Relaxed surfaces of KBaTaPdO6 (P63mc)

Miller indices refer to the conventional cell with roughly a = 5.7 Å, c = 18.8 Å. A slab's termination, or an adsorbate's site, needn't be the most stable one. Unless it was free, the lattice is the bulk crystal's, which may come from another functional.

A (10-10) slab (12 Ba, 12 K, 72 O, 12 Pd and 12 Ta atoms), relaxed in r2SCAN+rVV10:
120
Lattice="5.6855 0 0 0 18.8282 0 0 0 32.0567" pbc="T T F"
O 1.598 14.031 8.046
O 4.087 14.031 8.046
K 2.843 0.18 8.594
O 0 0.194 8.794
Pd 2.843 12.71 8.762
Pd 2.843 15.397 8.759
O 1.437 16.629 9.421
O 4.249 16.629 9.421
O 1.38 11.55 9.491
O 4.305 11.55 9.491
O 2.843 14.025 10.181
Ba 0 14.221 10.205
Ta 0 17.818 10.151
K 0 2.365 10.327
O 2.843 2.355 10.361
O 2.843 6.92 10.449
Ba 0 6.981 10.443
Ta 0 10.678 10.439
O 1.341 9.245 10.942
O 4.344 9.245 10.942
O 1.452 18.799 11.156
O 4.234 18.799 11.156
Ta 2.843 1.237 11.85
Ta 2.843 8.247 11.815
O 0 16.489 11.833
Ba 2.843 4.633 12.01
O 0 4.714 12.006
O 0 11.651 11.972
K 2.843 11.904 12.016
Ba 2.843 16.507 11.95
O 1.451 2.282 12.748
O 4.235 2.282 12.748
O 1.444 7.153 12.745
O 4.241 7.153 12.745
O 1.288 14.13 12.82
O 4.398 14.13 12.82
K 0 0.034 13.546
O 2.843 9.454 13.499
Pd 0 15.469 13.542
Pd 0 3.356 13.564
Pd 0 6.027 13.57
K 0 9.404 13.614
Pd 0 12.816 13.611
O 2.843 18.812 13.625
O 1.293 4.712 14.293
O 4.392 4.712 14.293
O 1.451 11.72 14.433
O 4.234 11.72 14.433
O 1.461 16.542 14.411
O 4.224 16.542 14.411
O 0 14.132 15.063
O 0 2.27 15.24
K 2.843 2.463 15.195
Ba 2.843 6.976 15.211
Ta 2.843 10.591 15.18
Ba 2.843 14.104 15.217
Ta 2.843 17.754 15.193
O 0 7.067 15.257
O 1.443 9.359 15.966
O 4.242 9.359 15.966
O 1.399 18.773 16.09
O 4.286 18.773 16.09
Ba 0 4.69 16.839
O 2.843 11.684 16.816
Ba 0 16.39 16.846
O 2.843 16.481 16.799
Ta 0 1.177 16.877
Ta 0 8.34 16.864
K 0 11.877 16.862
O 2.843 4.718 16.993
O 1.391 2.306 17.624
O 4.294 2.306 17.624
O 1.381 7.128 17.646
O 4.304 7.128 17.646
O 1.549 14.126 17.764
O 4.136 14.126 17.764
Pd 2.843 3.402 18.446
O 0 9.398 18.432
K 2.843 18.818 18.443
Pd 2.843 6.055 18.515
K 2.843 9.448 18.511
Pd 2.843 12.77 18.493
Pd 2.843 15.441 18.486
O 0 0.039 18.558
O 1.555 4.716 19.237
O 4.131 4.716 19.237
O 1.392 11.696 19.309
O 4.293 11.696 19.309
O 1.398 16.567 19.311
O 4.287 16.567 19.311
K 0 2.49 20.041
Ba 0 14.047 20.047
O 2.843 2.237 20.084
Ba 0 7.093 20.106
O 2.843 14.128 20.051
O 2.843 7.075 20.224
Ta 0 10.651 20.207
Ta 0 17.661 20.242
O 1.391 9.385 20.901
O 4.294 9.385 20.901
O 1.501 18.659 21.114
O 4.184 18.659 21.114
Ta 2.843 1.264 21.618
O 0 16.334 21.608
Ba 2.843 16.395 21.614
O 0 11.77 21.695
K 2.843 11.779 21.73
O 0 4.611 21.876
Ba 2.843 4.807 21.852
Ta 2.843 8.404 21.905
O 1.462 2.136 22.566
O 4.223 2.136 22.566
O 1.406 7.215 22.636
O 4.279 7.215 22.636
Pd 0 3.296 23.295
Pd 0 5.983 23.297
O 2.843 9.609 23.263
K 0 9.594 23.463
O 1.244 4.617 24.011
O 4.441 4.617 24.011

A (10-10) slab (12 Ba, 12 K, 72 O, 12 Pd and 12 Ta atoms), relaxed in r2SCAN+rVV10:
120
Lattice="5.6855 0 0 0 18.8282 0 0 0 30.5897" pbc="T T F"
O 0.052 9.251 7.465
O 0.044 18.744 7.609
K 0.05 11.886 8.538
Ba 0.048 16.256 8.64
Ba 0.048 4.674 8.716
O 2.891 4.696 8.761
O 2.89 16.596 8.779
Ta 0.046 8.294 8.949
O 2.892 11.673 8.866
Ta 0.045 1.104 8.953
O 1.48 2.279 9.094
O 4.294 2.276 9.101
O 1.473 7.113 9.246
O 4.297 7.12 9.238
O 1.595 14.143 9.679
O 4.188 14.144 9.679
Pd 2.891 3.348 10.192
Pd 2.891 6.045 10.207
K 2.89 18.723 10.34
O 0.047 9.421 10.425
K 2.89 9.571 10.363
Pd 2.891 12.81 10.397
Pd 2.891 15.467 10.366
O 0.049 0.077 10.492
O 1.585 4.772 10.98
O 4.203 4.779 10.979
O 1.401 16.575 11.207
O 4.38 16.576 11.207
O 1.432 11.705 11.281
O 4.35 11.705 11.281
O 2.891 2.197 11.919
O 2.891 7.15 11.946
Ba 0.048 14.09 11.988
O 2.891 14.181 11.987
K 0.048 2.511 12.055
Ba 0.049 6.964 12.089
Ta 0.048 10.698 12.091
Ta 0.048 17.629 12.107
O 1.446 9.373 12.82
O 4.337 9.372 12.82
O 1.491 18.753 12.882
O 4.291 18.753 12.882
Ba 2.892 4.681 13.543
Ta 2.891 1.172 13.583
Ta 2.891 8.359 13.637
O 0.049 4.707 13.73
O 0.049 11.678 13.719
K 2.891 11.99 13.693
Ba 2.891 16.26 13.67
O 0.048 16.491 13.669
O 1.508 2.287 14.364
O 4.275 2.287 14.364
O 1.522 7.09 14.386
O 4.26 7.089 14.387
O 1.335 14.105 14.637
O 4.447 14.105 14.637
Pd 0.048 3.358 15.212
Pd 0.048 6.01 15.226
K 0.048 0.031 15.288
K 0.048 9.445 15.301
O 2.891 9.396 15.281
O 2.891 18.81 15.309
Pd 0.048 12.772 15.378
Pd 0.048 15.424 15.363
O 1.335 4.691 15.953
O 4.447 4.691 15.953
O 1.508 11.701 16.225
O 4.275 11.701 16.225
O 1.522 16.504 16.203
O 4.26 16.503 16.203
O 0.049 2.264 16.87
K 2.891 2.575 16.896
Ba 2.891 6.846 16.92
O 0.048 7.077 16.921
O 0.049 14.121 16.86
Ta 2.891 10.586 17.006
Ba 2.892 14.095 17.046
Ta 2.891 17.773 16.953
O 1.491 9.339 17.707
O 4.291 9.339 17.708
O 1.446 18.787 17.77
O 4.337 18.787 17.77
Ta 0.048 1.283 18.499
Ta 0.048 8.215 18.482
K 0.048 11.925 18.535
Ba 0.049 16.378 18.501
Ba 0.048 4.676 18.602
O 2.891 4.767 18.603
O 2.891 16.564 18.644
O 2.891 11.611 18.671
O 1.432 2.291 19.309
O 4.35 2.29 19.308
O 1.401 7.161 19.382
O 4.38 7.162 19.383
O 1.585 14.186 19.609
O 4.203 14.193 19.611
O 0.049 9.491 20.098
O 0.047 0.006 20.165
K 2.89 0.157 20.227
Pd 2.891 3.396 20.193
Pd 2.891 6.052 20.224
K 2.89 9.309 20.25
Pd 2.891 12.762 20.398
Pd 2.891 15.459 20.383
O 1.595 4.729 20.911
O 4.188 4.73 20.91
O 1.473 16.527 21.344
O 4.297 16.534 21.352
O 1.48 11.693 21.496
O 4.294 11.69 21.488
Ta 0.045 10.519 21.636
Ta 0.046 17.708 21.64
O 2.892 2.259 21.724
O 2.89 7.181 21.81
O 2.891 14.11 21.829
Ba 0.048 14.088 21.873
Ba 0.048 6.842 21.95
K 0.05 2.472 22.052
O 0.044 9.33 22.981
O 0.052 18.665 23.124

A (11-24) slab (20 Ba, 20 K, 120 O, 20 Pd and 20 Ta atoms), relaxed in r2SCAN+rVV10 with the first 78 atoms held:
200
Lattice="9.8475 0 0 0 21.9954 0 0 0 29.0825" pbc="T T F"
Ta 6.565 4.186 12.218
Ta 3.283 15.183 12.218
O 9.008 7.816 12.712
O 0.839 18.813 12.712
O 0.846 2.394 12.847
O 5.769 2.439 12.772
K 0 5.143 12.796
O 4.905 5.088 12.762
O 4.085 7.782 12.767
O 3.438 10.618 12.781
Ba 8.206 10.595 12.768
O 4.078 13.437 12.772
O 9.002 13.392 12.847
K 0 16.141 12.796
O 4.942 16.086 12.762
O 5.763 18.78 12.767
Ba 1.641 21.593 12.768
O 6.409 21.615 12.781
Ta 3.283 6.143 13.4
Ta 6.565 17.141 13.4
Pd 4.924 0.754 13.466
Pd 4.924 11.752 13.466
Ba 8.206 1.542 13.942
O 5.666 9.953 13.882
Ba 1.641 12.539 13.942
O 4.181 20.95 13.882
O 3.232 1.682 14.026
O 7.395 4.345 13.993
O 2.471 4.361 13.966
O 1.678 7.064 13.956
O 6.615 12.679 14.026
O 2.453 15.343 13.993
O 7.376 15.359 13.966
O 8.169 18.062 13.956
K 6.565 7.255 14.071
O 0.743 9.813 14.113
K 3.283 18.252 14.071
O 9.105 20.811 14.113
Pd 0 7.998 14.52
Pd 0 18.996 14.52
Ta 1.641 2.716 14.651
Ta 8.206 13.714 14.651
O 4.085 6.346 15.145
O 5.763 17.344 15.145
O 0.846 0.969 15.206
O 9.829 3.618 15.196
K 4.924 3.673 15.229
O 9.008 6.313 15.2
Ba 3.283 9.126 15.201
O 8.362 9.148 15.215
O 9.002 11.967 15.206
O 0.018 14.616 15.196
K 4.924 14.671 15.229
O 0.839 17.31 15.2
O 1.485 20.146 15.215
Ba 6.565 20.123 15.201
O 5.769 0.924 15.28
O 4.078 11.922 15.28
Ta 8.206 4.673 15.833
Ta 1.641 15.671 15.833
Pd 0 10.282 15.899
Pd 0 21.28 15.899
O 0.743 8.483 16.316
O 9.105 19.481 16.316
Ba 3.283 0.072 16.375
O 2.471 2.875 16.426
O 7.395 2.892 16.399
O 6.602 5.595 16.389
Ba 6.565 11.07 16.375
O 2.453 13.89 16.399
O 7.376 13.873 16.426
O 3.245 16.592 16.389
O 8.156 0.212 16.46
K 1.641 5.785 16.504
O 5.666 8.344 16.547
O 1.691 11.21 16.46
K 8.206 16.783 16.504
O 4.181 19.341 16.547
O 4.145 9.216 7.413
O 5.702 20.214 7.413
Ta 3.022 8.901 8.75
K 6.495 9.626 8.809
Ta 6.825 19.899 8.75
K 3.352 20.624 8.809
O 2.369 7.139 8.885
O 1.674 10.183 8.854
O 7.479 18.136 8.885
O 8.174 21.181 8.854
O 2.93 4.451 9.169
Ba 8.071 4.605 9.204
O 7.319 7.121 9.248
O 6.917 15.449 9.169
Ba 1.776 15.603 9.204
O 2.528 18.118 9.248
O 9.042 1.793 9.267
O 0.805 12.791 9.267
Pd 0.023 10.987 9.658
Pd 9.824 21.985 9.658
Ta 1.701 5.551 9.901
Ta 8.146 16.548 9.901
O 9.79 6.544 10.18
O 8.955 9.295 10.167
O 0.058 17.541 10.18
O 0.892 20.293 10.167
O 1.475 1.086 10.326
K 4.977 6.424 10.26
O 4.063 9.221 10.262
O 8.373 12.084 10.326
K 4.871 17.422 10.26
O 5.784 20.219 10.262
O 5.9 3.747 10.421
O 0.568 4.041 10.401
O 3.947 14.745 10.421
O 9.279 15.039 10.401
Ba 6.608 1.15 10.45
Ba 3.24 12.148 10.45
Ta 8.2 7.594 10.83
Ta 1.647 18.592 10.83
Pd 0.004 2.26 11.019
Pd 9.844 13.258 11.019
O 9.12 0.413 11.41
Ba 3.326 2.964 11.423
O 0.728 11.411 11.41
Ba 6.521 13.961 11.423
O 2.499 5.826 11.548
O 6.611 8.549 11.516
O 7.349 16.824 11.548
O 3.237 19.547 11.516
O 4.189 0.285 11.626
O 8.168 3.083 11.646
O 7.434 5.795 11.563
O 5.659 11.282 11.626
O 1.679 14.08 11.646
O 2.413 16.793 11.563
K 1.552 8.725 11.776
K 8.295 19.722 11.776
Pd 4.941 9.464 12.091
Pd 4.906 20.462 12.091
Pd 4.913 6.54 16.97
Pd 4.935 17.537 16.97
Ta 6.575 1.277 17.141
Ta 3.272 12.275 17.141
O 4.879 2.157 17.608
O 9.011 4.839 17.587
O 4.067 4.871 17.595
Ba 8.077 7.664 17.623
O 4.968 13.155 17.608
O 0.837 15.837 17.587
O 5.781 15.869 17.595
Ba 1.77 18.661 17.623
O 3.411 7.639 17.685
O 8.995 10.443 17.714
O 4.068 10.487 17.668
O 6.437 18.636 17.685
O 0.853 21.441 17.714
O 5.78 21.485 17.668
K 9.822 2.24 17.78
K 0.025 13.237 17.78
Ta 3.377 3.236 18.356
Pd 4.878 8.81 18.408
Ta 6.471 14.234 18.356
Pd 4.969 19.808 18.408
O 7.284 1.501 18.838
O 1.688 4.18 18.805
O 5.626 6.973 18.764
O 2.564 12.499 18.838
O 8.16 15.178 18.805
O 4.221 17.971 18.764
O 2.558 1.431 18.921
O 7.29 12.429 18.921
K 6.647 4.241 19.002
O 6.505 9.817 18.962
K 3.2 15.239 19.002
O 3.342 20.815 18.962
Ba 1.719 10.025 19.113
Ba 8.129 21.023 19.113
Pd 0.115 5.13 19.317
Pd 9.733 16.128 19.317
Ta 8.21 10.775 19.376
Ta 1.638 21.773 19.376
O 8.612 6.33 19.886
O 1.235 17.327 19.886
O 4.186 3.57 19.974
O 5.661 14.568 19.974
O 3.979 8.969 20.086
O 5.869 19.967 20.086
O 0.237 0.554 20.236
K 5.013 0.793 20.197
Ba 3.372 6.294 20.22
O 8.814 9.076 20.234
O 9.611 11.551 20.236
K 4.834 11.791 20.197
Ba 6.476 17.291 20.22
O 1.033 20.073 20.234
Pd 0.018 7.551 20.741
Pd 9.829 18.549 20.741
O 0.856 5.776 20.98
O 8.991 16.773 20.98
O 1.581 8.331 21.217
O 8.266 19.329 21.217

A (10-11) slab (12 Ba, 12 K, 72 O, 12 Pd and 12 Ta atoms), relaxed in r2SCAN+rVV10 with the first 52 atoms held:
120
Lattice="5.6855 0 0 2.8427 19.4614 0 0 0 30.4447" pbc="T T F"
O 1.556 3.12 12.374
O 4.129 3.12 12.374
O 2.843 0.528 12.664
K 5.685 0.753 12.684
O 4.28 17.555 12.846
O 7.091 17.555 12.846
O 5.685 7.822 12.855
K 2.843 7.889 12.854
Ba 5.685 15.003 13.018
O 2.843 15.173 13.01
O 4.129 12.603 13.319
O 7.242 12.603 13.319
Pd 2.843 11.116 13.698
Ba 5.685 5.064 13.812
O 2.843 5.21 13.901
Ta 5.685 18.542 13.943
O 4.296 9.848 14.233
O 7.075 9.848 14.233
Pd 2.843 13.697 14.373
Ta 5.685 8.604 14.737
Ba 2.843 2.452 14.825
O 5.685 2.438 14.982
O 4.296 19.38 14.991
O 7.075 19.38 14.991
O 1.405 7.206 15.21
O 4.28 7.206 15.21
O 5.685 16.939 15.201
K 2.843 16.997 15.236
O 2.843 12.04 15.475
O 4.308 14.532 15.465
O 7.063 14.532 15.465
Ba 5.685 11.975 15.619
Ta 2.843 5.976 15.746
Pd 5.685 0.762 16.079
O 1.465 4.606 16.21
O 4.221 4.606 16.21
Ta 5.685 15.499 16.54
O 5.685 9.239 16.561
K 2.843 9.445 16.654
Pd 5.685 3.344 16.754
O 1.286 1.874 17.138
O 4.399 1.874 17.138
O 2.843 18.743 17.427
K 5.685 18.968 17.448
O 2.843 6.576 17.619
K 5.685 6.643 17.617
O 4.248 16.309 17.61
O 7.123 16.309 17.61
Ba 2.843 13.757 17.781
O 5.685 13.928 17.774
O 4.399 11.358 18.083
O 6.972 11.358 18.083
O 5.685 0.108 7.698
K 5.685 9.018 7.974
O 2.843 8.804 8.241
O 4.441 13.807 8.652
O 6.93 13.807 8.652
Pd 5.685 12.314 8.995
Ba 2.843 6.438 9.14
O 5.685 6.358 9.195
O 4.274 10.979 9.315
O 7.097 10.979 9.315
Ta 5.685 0.306 9.441
Pd 5.685 14.879 9.666
Ta 2.843 9.798 9.834
O 1.458 1.275 10.087
O 4.227 1.275 10.087
O 2.843 3.746 10.203
Ba 5.685 3.83 10.151
O 2.843 18.174 10.432
O 1.432 8.427 10.492
O 4.253 8.427 10.492
K 5.685 18.175 10.51
O 4.263 15.813 10.735
O 7.108 15.813 10.735
Ba 2.843 13.194 10.761
O 5.685 13.334 10.806
Ta 5.685 7.237 10.952
Pd 2.843 2.06 11.286
O 1.385 5.825 11.474
O 4.301 5.825 11.474
O 2.843 10.543 11.744
Ta 2.843 16.657 11.775
K 5.685 10.605 11.895
Pd 2.843 4.606 12.011
Pd 5.685 9.879 18.464
Ba 2.843 4 18.575
O 5.685 3.997 18.664
Ta 2.843 17.236 18.721
O 1.442 8.607 18.975
O 4.243 8.607 18.975
Pd 5.685 12.463 19.148
Ba 5.685 1.181 19.643
O 2.843 1.643 19.621
Ta 2.843 7.446 19.649
O 4.225 18.089 19.812
O 7.146 18.089 19.812
O 2.843 15.665 19.851
O 1.386 6.036 20.107
O 4.3 6.036 20.107
K 5.685 15.742 20.054
O 4.262 13.289 20.207
O 7.108 13.289 20.207
O 5.685 10.791 20.276
Ta 5.685 4.667 20.392
Ba 2.843 10.853 20.383
Pd 5.685 18.974 20.82
O 1.378 3.501 21.076
O 4.308 3.501 21.076
O 2.843 8.245 21.3
K 5.685 8.183 21.335
Ta 2.843 14.338 21.441
Pd 2.843 2.164 21.451
O 1.61 0.694 21.796
O 4.076 0.694 21.796
O 4.236 15.179 22.313
O 7.135 15.179 22.313
K 2.843 17.614 22.315
O 2.843 12.679 22.432
Ba 5.685 13.096 22.609

A (11-20) slab (16 Ba, 16 K, 96 O, 16 Pd and 16 Ta atoms), relaxed in r2SCAN+rVV10:
160
Lattice="9.8475 0 0 0 18.8282 0 0 0 27.2028" pbc="T T F"
O 2.562 0.102 8.07
O 5.581 7.039 8.127
O 7.286 9.516 8.07
O 4.266 16.453 8.127
O 8.956 4.627 8.155
O 0.891 14.042 8.155
O 5.692 2.498 8.261
O 4.155 11.912 8.261
K 3.182 2.466 9.058
Ba 6.501 4.847 9.127
K 6.666 11.88 9.058
Ba 3.346 14.261 9.127
O 8.28 1.985 9.208
Ta 6.47 8.333 9.153
K 9.688 9.376 9.227
O 1.568 11.399 9.208
Ta 3.377 17.747 9.153
K 0.16 18.79 9.227
O 4.707 9.354 9.331
O 5.14 18.769 9.331
Pd 9.749 3.3 9.376
O 1.357 4.694 9.379
Pd 9.67 5.967 9.42
Ba 3.334 6.959 9.444
O 8.128 7.169 9.353
Pd 0.098 12.714 9.376
O 8.491 14.108 9.379
Pd 0.178 15.381 9.42
Ba 6.513 16.374 9.444
O 1.72 16.583 9.353
Ta 6.44 1.379 9.478
Ta 3.407 10.794 9.478
O 0.937 2.147 10.624
O 9.024 4.6 10.645
O 2.362 9.268 10.62
O 8.91 11.561 10.624
O 0.824 14.014 10.645
O 7.486 18.682 10.62
O 0.77 7.158 10.687
O 9.078 16.572 10.687
O 5.695 7.13 10.801
O 4.153 16.544 10.801
O 4.193 4.708 10.892
O 7.289 9.354 10.878
O 5.654 14.122 10.892
O 2.559 18.768 10.878
O 5.929 2.255 10.993
O 3.919 11.669 10.993
Ta 1.73 1.163 12.123
Ta 1.583 8.357 12.133
Ta 8.117 10.577 12.123
Ta 8.265 17.771 12.133
O 3.287 2.29 12.191
Ba 1.66 4.677 12.177
O 6.395 4.764 12.239
Pd 4.882 6.05 12.223
Ba 8.087 7.032 12.182
O 3.155 7.094 12.165
K 4.891 9.407 12.22
O 9.768 9.386 12.171
O 6.561 11.704 12.191
Ba 8.187 14.091 12.177
O 3.453 14.178 12.239
Pd 4.966 15.464 12.223
Ba 1.761 16.446 12.182
O 6.692 16.509 12.165
O 0.079 18.8 12.171
K 4.956 18.821 12.22
K 8.258 2.451 12.252
Pd 4.936 3.404 12.265
K 1.59 11.865 12.252
Pd 4.911 12.818 12.265
O 0.836 2.348 13.447
O 9.011 11.762 13.447
O 7.41 0.013 13.525
O 4.124 4.695 13.513
O 0.769 7.126 13.492
O 2.438 9.427 13.525
O 5.724 14.109 13.513
O 9.078 16.54 13.492
O 2.486 0.013 13.678
O 9.048 4.695 13.689
O 5.693 7.126 13.711
O 7.362 9.427 13.678
O 0.8 14.109 13.689
O 4.155 16.54 13.711
O 5.76 2.348 13.756
O 4.088 11.762 13.756
Pd 0.013 3.404 14.938
Pd 9.835 12.818 14.938
O 8.211 2.29 15.011
K 3.334 2.451 14.951
Ba 6.584 4.677 15.026
O 1.471 4.764 14.964
Pd 9.805 6.05 14.979
Ba 3.163 7.032 15.021
O 8.079 7.094 15.038
O 4.844 9.386 15.031
K 9.815 9.407 14.983
O 1.637 11.704 15.011
K 6.514 11.865 14.951
Ba 3.264 14.091 15.026
O 8.377 14.178 14.964
Pd 0.042 15.464 14.979
Ba 6.685 16.446 15.021
O 1.769 16.509 15.038
K 0.032 18.821 14.983
O 5.003 18.8 15.031
Ta 6.654 1.163 15.08
Ta 6.507 8.357 15.07
Ta 3.194 10.577 15.08
Ta 3.341 17.771 15.07
O 1.005 2.255 16.21
O 8.843 11.669 16.21
O 9.117 4.708 16.311
O 2.365 9.354 16.325
O 0.73 14.122 16.311
O 7.483 18.768 16.325
O 0.771 7.13 16.402
O 9.077 16.544 16.402
O 5.694 7.158 16.516
O 4.154 16.572 16.516
O 5.861 2.147 16.579
O 4.1 4.6 16.557
O 7.285 9.268 16.583
O 3.987 11.561 16.579
O 5.748 14.014 16.557
O 2.562 18.682 16.583
Ta 1.516 1.379 17.725
Ta 8.331 10.794 17.725
Pd 4.826 3.3 17.827
O 6.281 4.694 17.823
Pd 4.746 5.967 17.783
Ba 8.258 6.959 17.759
O 3.204 7.169 17.849
Pd 5.022 12.714 17.827
O 3.567 14.108 17.823
Pd 5.102 15.381 17.783
Ba 1.589 16.374 17.759
O 6.644 16.583 17.849
O 9.631 9.354 17.872
O 0.217 18.769 17.872
O 3.356 1.985 17.995
Ta 1.546 8.333 18.05
K 4.764 9.376 17.976
O 6.492 11.399 17.995
Ta 8.301 17.747 18.05
K 5.083 18.79 17.976
K 8.106 2.466 18.145
Ba 1.578 4.847 18.076
K 1.742 11.88 18.145
Ba 8.27 14.261 18.076
O 0.768 2.498 18.942
O 9.079 11.912 18.942
O 4.033 4.627 19.048
O 5.815 14.042 19.048
O 7.485 0.102 19.133
O 0.658 7.039 19.076
O 2.362 9.516 19.133
O 9.19 16.453 19.076

A (11-23) slab (16 Ba, 16 K, 96 O, 16 Pd and 16 Ta atoms), relaxed in r2SCAN+rVV10 with the first 70 atoms held:
160
Lattice="9.8475 0 0 4.9238 20.6696 0 0 0 28.3049" pbc="T T F"
Pd 9.848 3.148 12.011
O 2.471 6.776 12.112
O 7.395 6.789 12.083
O 4.942 17.117 12.097
K 9.848 17.176 12.124
Pd 4.924 10.466 12.205
Ba 3.283 3.986 12.391
O 4.078 14.488 12.419
O 8.156 4.135 12.458
O 9.002 14.452 12.498
O 9.105 1.411 12.636
Ta 6.565 18.24 12.606
Ba 8.206 11.666 12.749
O 3.438 11.69 12.759
O 4.181 1.299 12.882
Ta 6.565 5.236 12.957
O 9.008 8.899 13.02
O 8.169 19.22 13.05
O 4.085 8.872 13.079
K 13.13 19.423 13.142
Pd 4.924 12.896 13.306
O 4.905 6.196 13.392
K 9.848 6.255 13.418
O 7.376 16.538 13.377
O 12.3 16.524 13.406
Pd 9.848 20.214 13.5
O 5.769 3.567 13.714
Ba 11.489 13.735 13.686
O 0.846 3.531 13.793
O 6.615 13.884 13.753
Ta 3.283 7.319 13.9
O 5.666 11.159 13.931
Ba 1.641 0.745 14.043
O 6.409 0.769 14.054
O 10.59 11.048 14.177
O 11.526 8.299 14.344
Ta 8.206 14.984 14.252
O 5.763 18.647 14.315
K 6.565 8.502 14.436
O 10.687 18.621 14.374
Pd 4.924 1.975 14.601
O 2.471 5.616 14.672
O 7.395 5.603 14.701
O 9.866 15.945 14.687
K 4.924 16.003 14.713
Pd 9.848 9.293 14.795
Ba 8.206 2.813 14.98
O 3.232 2.962 15.048
O 9.002 13.315 15.008
O 4.078 13.279 15.087
O 4.181 0.238 15.226
Ta 11.489 17.067 15.195
Ba 3.283 10.493 15.338
O 8.362 10.517 15.349
O 9.105 0.126 15.472
Ta 1.641 4.063 15.546
O 4.085 7.726 15.61
O 13.093 18.048 15.639
O 9.008 7.699 15.668
K 8.206 18.25 15.731
Pd 9.848 11.724 15.895
O 9.829 5.023 15.981
K 4.924 5.082 16.008
O 7.376 15.352 15.996
O 12.3 15.365 15.967
Pd 4.924 19.041 16.089
O 0.846 2.394 16.303
Ba 6.565 12.562 16.275
O 11.539 12.711 16.343
O 5.769 2.358 16.382
O 4.127 9.659 7.596
O 7.421 16.839 7.998
Ba 11.418 15.986 8.689
K 6.481 10.249 8.943
O 11.505 10.793 8.903
O 7.519 19.456 8.883
Ta 3.003 9.506 8.961
O 10.652 13.445 9.019
O 10.236 18.312 9.043
Ta 8.265 17.842 9.203
O 2.363 7.766 9.311
K 5.032 18.23 9.384
O 5.742 0.44 9.491
K 3.199 1.115 9.507
O 7.323 7.82 9.636
Pd 9.867 11.699 9.622
O 2.908 5.115 9.89
Ba 8.059 5.293 9.926
O 4.023 15.482 9.917
O 9.167 15.797 9.911
Ta 11.388 19.554 10.102
O 8.372 12.869 10.168
O 13.194 20.22 10.225
O 9.033 2.442 10.316
O 8.961 10.075 10.324
Ba 3.267 12.918 10.292
O 4.043 10.012 10.422
Ta 1.685 6.303 10.499
O 12.342 17.653 10.626
K 4.972 7.22 10.736
O 9.777 7.314 10.652
Pd 9.839 14.126 10.716
Pd 9.78 0.687 10.94
O 7.321 17.568 10.866
Ba 6.658 14.969 10.98
O 5.862 4.6 11.223
O 10.434 4.84 11.171
Ta 8.184 8.457 11.168
O 11.536 15.023 11.2
O 10.595 12.294 11.308
O 1.444 1.894 11.462
Ba 6.585 2.041 11.49
O 5.654 12.208 11.531
Ta 13.176 16.172 11.61
O 6.601 9.499 11.73
O 5.741 19.749 11.702
O 10.757 19.674 11.812
K 11.383 9.699 11.986
O 5.797 9.879 16.537
O 10.58 9.975 16.519
Ta 8.269 6.14 16.581
O 5.85 17.464 16.714
O 6.432 20.219 16.685
Ba 11.615 20.236 16.675
O 10.637 17.36 16.92
O 6.614 7.159 16.953
Ta 13.011 13.854 17.014
K 11.523 7.211 17.071
Pd 9.893 0.811 17.249
O 2.379 4.505 17.213
O 7.478 4.412 17.316
Pd 5.056 8.286 17.294
K 9.8 14.596 17.443
O 5.05 14.685 17.377
O 8.822 12.045 17.514
O 8.258 1.852 17.703
Ta 6.335 16.092 17.797
O 14.068 19.694 17.833
Ba 3.197 2.158 17.906
O 3.459 9.228 17.855
Ba 8.275 9.3 17.875
O 4.053 12.235 17.885
Ta 6.554 2.829 18.005
O 9.097 6.658 18.148
O 8.173 16.461 18.308
O 12.244 14.479 18.498
K 12.888 17.027 18.622
Pd 9.631 17.747 18.568
K 9.931 4.002 18.664
Pd 4.552 10.609 18.652
O 5.222 3.733 18.838
O 0.909 1.245 18.907
O 5.862 1.159 18.896
O 5.631 9.026 19.021
O 10.974 19.053 18.999
O 5.609 16.787 19.318
Ba 6.333 19.417 19.548
Pd 9.721 20.387 19.636
O 8.802 18.673 20.04
O 3.319 0.653 20.157
